Relaxed crystal structures

InTi2RuO5 (Cmcm), relaxed in r2SCAN+U:
{"group": "Cmcm", "cell": {"a": 2.951, "b": 9.993, "c": 15.379}, "sites": [["In", "4c", 0, 0.3156, 0.25], ["Ti", "8f", 0, 0.3686, 0.5475], ["Ru", "4c", 0, 0.0485, 0.25], ["O", "4a", 0, 0, 0], ["O", "8f", 0, 0.2511, 0.0688], ["O", "8f", 0, 0.4392, 0.6561]]}

InTi2RuO5 (P-1), relaxed in r2SCAN+U:
{"group": "P-1", "cell": {"a": 5.441, "b": 4.681, "c": 34.292, "alpha": 88.23, "beta": 85.65, "gamma": 90}, "sites": [["Ti", "2i", 0.1312, 0.9952, 0.0361], ["Ti", "2i", 0.6312, 0.4885, 0.0361], ["Ti", "2i", 0.3929, 0.9706, 0.109], ["Ti", "2i", 0.8929, 0.4801, 0.109], ["Ti", "2i", 0.6469, 0.9658, 0.1814], ["Ti", "2i", 0.1469, 0.4521, 0.1814], ["Ti", "2i", 0.9137, 0.9287, 0.2545], ["Ti", "2i", 0.4136, 0.456, 0.2545], ["In", "2i", 0.3046, 0.9796, 0.3208], ["In", "2i", 0.8051, 0.3752, 0.3206], ["In", "2i", 0.7951, 0.96, 0.4033], ["In", "2i", 0.2965, 0.3678, 0.4026], ["Ru", "2i", 0.265, 0.6807, 0.4681], ["Ru", "2i", 0.7641, 0.6619, 0.4712], ["Ru", "2i", 0.0158, 0.1753, 0.4716], ["Ru", "2i", 0.5113, 0.1758, 0.4715], ["O", "2i", 0.909, 0.2958, 0.0581], ["O", "2i", 0.409, 0.1779, 0.0581], ["O", "2i", 0.3532, 0.6874, 0.0145], ["O", "2i", 0.8532, 0.806, 0.0145], ["O", "2i", 0.1693, 0.2783, 0.1311], ["O", "2i", 0.6693, 0.1624, 0.1311], ["O", "2i", 0.6154, 0.6715, 0.0869], ["O", "2i", 0.1154, 0.7891, 0.0869], ["O", "2i", 0.4211, 0.2508, 0.2041], ["O", "2i", 0.9212, 0.1567, 0.2041], ["O", "2i", 0.8794, 0.6586, 0.159], ["O", "2i", 0.3794, 0.7693, 0.159], ["O", "2i", 0.6308, 0.1615, 0.276], ["O", "2i", 0.1309, 0.2136, 0.2761], ["O", "2i", 0.1509, 0.666, 0.2309], ["O", "2i", 0.6511, 0.7294, 0.2308], ["O", "2i", 0.0514, 0.1988, 0.3617], ["O", "2i", 0.5522, 0.1394, 0.3615], ["O", "2i", 0.4436, 0.5896, 0.3063], ["O", "2i", 0.9436, 0.7723, 0.3063]]}

InTi2RuO5 (Pmma), relaxed in r2SCAN+U:
{"group": "Pmma", "cell": {"a": 3.821, "b": 3.793, "c": 66.407}, "sites": [["In", "2e", 0.25, 0, 0.0723], ["In", "2e", 0.25, 0, 0.1141], ["In", "2e", 0.25, 0, 0.8084], ["In", "2f", 0.25, 0.5, 0.8552], ["Ti", "2e", 0.25, 0, 0.2309], ["Ti", "2e", 0.25, 0, 0.3743], ["Ti", "2e", 0.25, 0, 0.5178], ["Ti", "2e", 0.25, 0, 0.6614], ["Ti", "2f", 0.25, 0.5, 0.2668], ["Ti", "2f", 0.25, 0.5, 0.4104], ["Ti", "2f", 0.25, 0.5, 0.5539], ["Ti", "2f", 0.25, 0.5, 0.6975], ["Ru", "2e", 0.25, 0, 0.015], ["Ru", "2e", 0.25, 0, 0.9588], ["Ru", "2f", 0.25, 0.5, 0.0411], ["Ru", "2f", 0.25, 0.5, 0.984], ["O", "2e", 0.25, 0, 0.2002], ["O", "2e", 0.25, 0, 0.2608], ["O", "2e", 0.25, 0, 0.3446], ["O", "2e", 0.25, 0, 0.4043], ["O", "2e", 0.25, 0, 0.4881], ["O", "2e", 0.25, 0, 0.5478], ["O", "2e", 0.25, 0, 0.6316], ["O", "2e", 0.25, 0, 0.6913], ["O", "2e", 0.25, 0, 0.7748], ["O", "2e", 0.25, 0, 0.8699], ["O", "2f", 0.25, 0.5, 0.1301], ["O", "2f", 0.25, 0.5, 0.237], ["O", "2f", 0.25, 0.5, 0.2966], ["O", "2f", 0.25, 0.5, 0.3804], ["O", "2f", 0.25, 0.5, 0.4401], ["O", "2f", 0.25, 0.5, 0.524], ["O", "2f", 0.25, 0.5, 0.5837], ["O", "2f", 0.25, 0.5, 0.6675], ["O", "2f", 0.25, 0.5, 0.7272], ["O", "2f", 0.25, 0.5, 0.8251]]}

InTi2RuO5 (P21/m), relaxed in r2SCAN+U:
{"group": "P2_1/m", "cell": {"a": 3.811, "b": 3.782, "c": 66.307, "beta": 90.65}, "sites": [["In", "2e", 0.0143, 0.25, 0.0734], ["In", "2e", 0.5327, 0.25, 0.153], ["In", "2e", 0.7675, 0.25, 0.1926], ["In", "2e", 0.9696, 0.25, 0.8779], ["Ti", "2e", 0.0247, 0.25, 0.6261], ["Ti", "2e", 0.0374, 0.25, 0.7704], ["Ti", "2e", 0.4612, 0.25, 0.3017], ["Ti", "2e", 0.4894, 0.25, 0.446], ["Ti", "2e", 0.5177, 0.25, 0.5903], ["Ti", "2e", 0.5457, 0.25, 0.7345], ["Ti", "2e", 0.9683, 0.25, 0.3376], ["Ti", "2e", 0.9965, 0.25, 0.4819], ["Ru", "2e", 0.003, 0.25, 0.0154], ["Ru", "2e", 0.4969, 0.25, 0.9844], ["Ru", "2e", 0.5081, 0.25, 0.0414], ["Ru", "2e", 0.9919, 0.25, 0.9588], ["O", "2e", 0.0023, 0.25, 0.5119], ["O", "2e", 0.0046, 0.25, 0.8013], ["O", "2e", 0.0188, 0.25, 0.5963], ["O", "2e", 0.0305, 0.25, 0.6562], ["O", "2e", 0.0349, 0.25, 0.1371], ["O", "2e", 0.0473, 0.25, 0.7406], ["O", "2e", 0.4548, 0.25, 0.2717], ["O", "2e", 0.4671, 0.25, 0.3315], ["O", "2e", 0.4669, 0.25, 0.863], ["O", "2e", 0.4836, 0.25, 0.416], ["O", "2e", 0.4953, 0.25, 0.4758], ["O", "2e", 0.5118, 0.25, 0.5602], ["O", "2e", 0.5235, 0.25, 0.6201], ["O", "2e", 0.5397, 0.25, 0.7045], ["O", "2e", 0.5563, 0.25, 0.7644], ["O", "2e", 0.9027, 0.25, 0.2241], ["O", "2e", 0.9624, 0.25, 0.3078], ["O", "2e", 0.9741, 0.25, 0.3676], ["O", "2e", 0.9822, 0.25, 0.9083], ["O", "2e", 0.9906, 0.25, 0.452]]}

InTi2RuO5 (C2/m), relaxed in r2SCAN+U:
{"group": "C2/m", "cell": {"a": 9.803, "b": 2.968, "c": 14.509, "beta": 91.74}, "sites": [["In", "4i", 0.1339, 0, 0.2815], ["Ti", "4i", 0.1279, 0, 0.5482], ["Ti", "4i", 0.3763, 0, 0.0468], ["Ru", "4i", 0.1695, 0, 0.7926], ["O", "2a", 0, 0, 0], ["O", "2d", 0, 0.5, 0.5], ["O", "4i", 0.0636, 0, 0.6674], ["O", "4i", 0.2326, 0, 0.4268], ["O", "4i", 0.2569, 0, 0.927], ["O", "4i", 0.4619, 0, 0.1698]]}

InTi2RuO5 (P21/m), relaxed in r2SCAN+U:
{"group": "P2_1/m", "cell": {"a": 3.813, "b": 3.78, "c": 65.526, "beta": 90.15}, "sites": [["In", "2e", 0.0033, 0.25, 0.0736], ["In", "2e", 0.005, 0.25, 0.1162], ["In", "2e", 0.0122, 0.25, 0.1864], ["In", "2e", 0.4938, 0.25, 0.8509], ["Ti", "2e", 0.0058, 0.25, 0.6277], ["Ti", "2e", 0.015, 0.25, 0.7734], ["Ti", "2e", 0.4909, 0.25, 0.2993], ["Ti", "2e", 0.4975, 0.25, 0.4454], ["Ti", "2e", 0.5042, 0.25, 0.5914], ["Ti", "2e", 0.5108, 0.25, 0.7375], ["Ti", "2e", 0.9925, 0.25, 0.3356], ["Ti", "2e", 0.9992, 0.25, 0.4816], ["Ru", "2e", 0.0007, 0.25, 0.0151], ["Ru", "2e", 0.4993, 0.25, 0.9838], ["Ru", "2e", 0.5019, 0.25, 0.0418], ["Ru", "2e", 0.9981, 0.25, 0.9582], ["O", "2e", 0.0006, 0.25, 0.512], ["O", "2e", 0.0044, 0.25, 0.5975], ["O", "2e", 0.0072, 0.25, 0.6581], ["O", "2e", 0.011, 0.25, 0.7436], ["O", "2e", 0.0274, 0.25, 0.8055], ["O", "2e", 0.4896, 0.25, 0.2689], ["O", "2e", 0.4923, 0.25, 0.3295], ["O", "2e", 0.4961, 0.25, 0.4149], ["O", "2e", 0.4989, 0.25, 0.4755], ["O", "2e", 0.5028, 0.25, 0.1693], ["O", "2e", 0.5028, 0.25, 0.561], ["O", "2e", 0.5056, 0.25, 0.1287], ["O", "2e", 0.5055, 0.25, 0.6215], ["O", "2e", 0.5094, 0.25, 0.707], ["O", "2e", 0.5113, 0.25, 0.7675], ["O", "2e", 0.9912, 0.25, 0.3054], ["O", "2e", 0.9943, 0.25, 0.2203], ["O", "2e", 0.9939, 0.25, 0.366], ["O", "2e", 0.9945, 0.25, 0.8635], ["O", "2e", 0.9978, 0.25, 0.4515]]}

InTi2RuO5 (Pm), relaxed in r2SCAN+U:
{"group": "Pm", "cell": {"a": 3.818, "b": 3.777, "c": 65.737, "beta": 89.89}, "sites": [["Ti", "1a", 0, 0, 0], ["Ti", "1a", 0.5146, 0, 0.036], ["Ti", "1b", 0.5141, 0.5, 0.0727], ["Ti", "1b", 0.0128, 0.5, 0.1088], ["Ti", "1a", 0.0115, 0, 0.1455], ["Ti", "1a", 0.5104, 0, 0.1815], ["Ti", "1b", 0.5089, 0.5, 0.2182], ["Ti", "1b", 0.0079, 0.5, 0.2543], ["Ti", "1a", 0.0063, 0, 0.291], ["Ti", "1a", 0.5053, 0, 0.3271], ["Ti", "1b", 0.5037, 0.5, 0.3638], ["Ti", "1b", 0.0027, 0.5, 0.3998], ["Ti", "1a", 0.0011, 0, 0.4365], ["Ti", "1a", 0.5001, 0, 0.4726], ["Ti", "1b", 0.4987, 0.5, 0.5093], ["Ti", "1b", -0.0023, 0.5, 0.5451], ["O", "1b", 0.054, 0.5, 0.9942], ["O", "1a", 0.5203, 0, 0.0057], ["O", "1a", 0.0153, 0, 0.0298], ["O", "1b", 0.5152, 0.5, 0.0421], ["O", "1a", 0.5139, 0, 0.0661], ["O", "1b", 0.0137, 0.5, 0.0785], ["O", "1b", 0.513, 0.5, 0.1025], ["O", "1a", 0.0126, 0, 0.1148], ["O", "1b", 0.0117, 0.5, 0.1389], ["O", "1a", 0.5113, 0, 0.1513], ["O", "1a", 0.0105, 0, 0.1752], ["O", "1b", 0.5101, 0.5, 0.1876], ["O", "1a", 0.5092, 0, 0.2116], ["O", "1b", 0.0088, 0.5, 0.224], ["O", "1b", 0.508, 0.5, 0.248], ["O", "1a", 0.0076, 0, 0.2604], ["O", "1b", 0.0067, 0.5, 0.2844], ["O", "1a", 0.5062, 0, 0.2968], ["O", "1a", 0.0054, 0, 0.3208], ["O", "1b", 0.505, 0.5, 0.3331], ["O", "1a", 0.5041, 0, 0.3572], ["O", "1b", 0.0036, 0.5, 0.3696], ["O", "1b", 0.5028, 0.5, 0.3935], ["O", "1a", 0.0024, 0, 0.4059], ["O", "1b", 0.0015, 0.5, 0.4299], ["O", "1a", 0.5011, 0, 0.4423], ["O", "1a", 0.0002, 0, 0.4663], ["O", "1b", 0.4998, 0.5, 0.4787], ["O", "1a", 0.499, 0, 0.5027], ["O", "1b", -0.0015, 0.5, 0.5151], ["O", "1b", 0.4976, 0.5, 0.539], ["O", "1a", -0.0032, 0, 0.5512], ["O", "1b", 0.9984, 0.5, 0.5766], ["In", "1a", -0.0035, 0, 0.5854], ["O", "1a", 0.4963, 0, 0.6019], ["In", "1b", 0.4955, 0.5, 0.6212], ["O", "1b", -0.0048, 0.5, 0.6309], ["O", "1a", 0.4947, 0, 0.6441], ["In", "1a", -0.0057, 0, 0.6547], ["O", "1b", 0.9933, 0.5, 0.6732], ["In", "1b", -0.0117, 0.5, 0.7036], ["O", "1b", 0.4879, 0.5, 0.7186], ["O", "1a", -0.0121, 0, 0.7187], ["In", "1a", 0.4874, 0, 0.7348], ["In", "1a", 0.4866, 0, 0.777], ["Ru", "1a", -0.0145, 0, 0.8086], ["Ru", "1b", 0.4853, 0.5, 0.8086], ["Ru", "1a", 0.4843, 0, 0.835], ["Ru", "1b", -0.0155, 0.5, 0.8341], ["Ru", "1a", -0.0187, 0, 0.8664], ["Ru", "1b", 0.4835, 0.5, 0.8654], ["Ru", "1a", 0.4816, 0, 0.8918], ["Ru", "1b", -0.0186, 0.5, 0.8919], ["In", "1b", 0.4905, 0.5, 0.9237], ["In", "1b", 0.2008, 0.5, 0.9627], ["O", "1a", 0.9788, 0, 0.9684]]}

InTi2RuO5 (Pmma), no spin, relaxed in r2SCAN+U:
{"group": "Pmma", "cell": {"a": 3.81, "b": 3.781, "c": 32.619}, "sites": [["Ti", "2e", 0.25, 0, 0.0365], ["Ti", "2f", 0.25, 0.5, 0.1103], ["Ti", "2f", 0.25, 0.5, 0.8168], ["Ti", "2e", 0.25, 0, 0.7437], ["O", "2e", 0.25, 0, 0.9759], ["O", "2f", 0.25, 0.5, 0.0492], ["O", "2e", 0.25, 0, 0.0976], ["O", "2f", 0.25, 0.5, 0.8774], ["O", "2f", 0.25, 0.5, 0.1708], ["O", "2e", 0.25, 0, 0.8041], ["O", "2f", 0.25, 0.5, 0.7559], ["O", "2e", 0.25, 0, 0.2687], ["O", "2e", 0.25, 0, 0.6798], ["In", "2e", 0.25, 0, 0.3365], ["O", "2f", 0.25, 0.5, 0.371], ["In", "2f", 0.25, 0.5, 0.5905], ["Ru", "2f", 0.25, 0.5, 0.4744], ["Ru", "2e", 0.25, 0, 0.5261]]}

InTi2RuO5 (P21/c), relaxed in r2SCAN+U:
{"group": "P2_1/c", "cell": {"a": 34.247, "b": 4.607, "c": 5.463, "beta": 93.07}, "sites": [["In", "4e", 0.0992, 0.0269, 0.2799], ["In", "4e", 0.1796, 0.0523, 0.7717], ["Ti", "4e", 0.2451, 0.5136, 0.8591], ["Ti", "4e", 0.3183, 0.0074, 0.6978], ["Ti", "4e", 0.3905, 0.5046, 0.5216], ["Ti", "4e", 0.4637, 0.0033, 0.3401], ["Ru", "4e", 0.0208, 0.2424, 0.7566], ["Ru", "4e", 0.0414, 0.7465, 0.014], ["O", "4e", 0.1384, 0.218, 0.0263], ["O", "4e", 0.1936, 0.6535, 0.92], ["O", "4e", 0.2238, 0.1979, 0.0858], ["O", "4e", 0.2669, 0.688, 0.181], ["O", "4e", 0.296, 0.1927, 0.407], ["O", "4e", 0.3399, 0.6937, 0.4953], ["O", "4e", 0.3687, 0.1945, 0.7285], ["O", "4e", 0.4129, 0.6943, 0.8148], ["O", "4e", 0.4414, 0.1941, 0.0472], ["O", "4e", 0.4857, 0.6944, 0.1333]]}
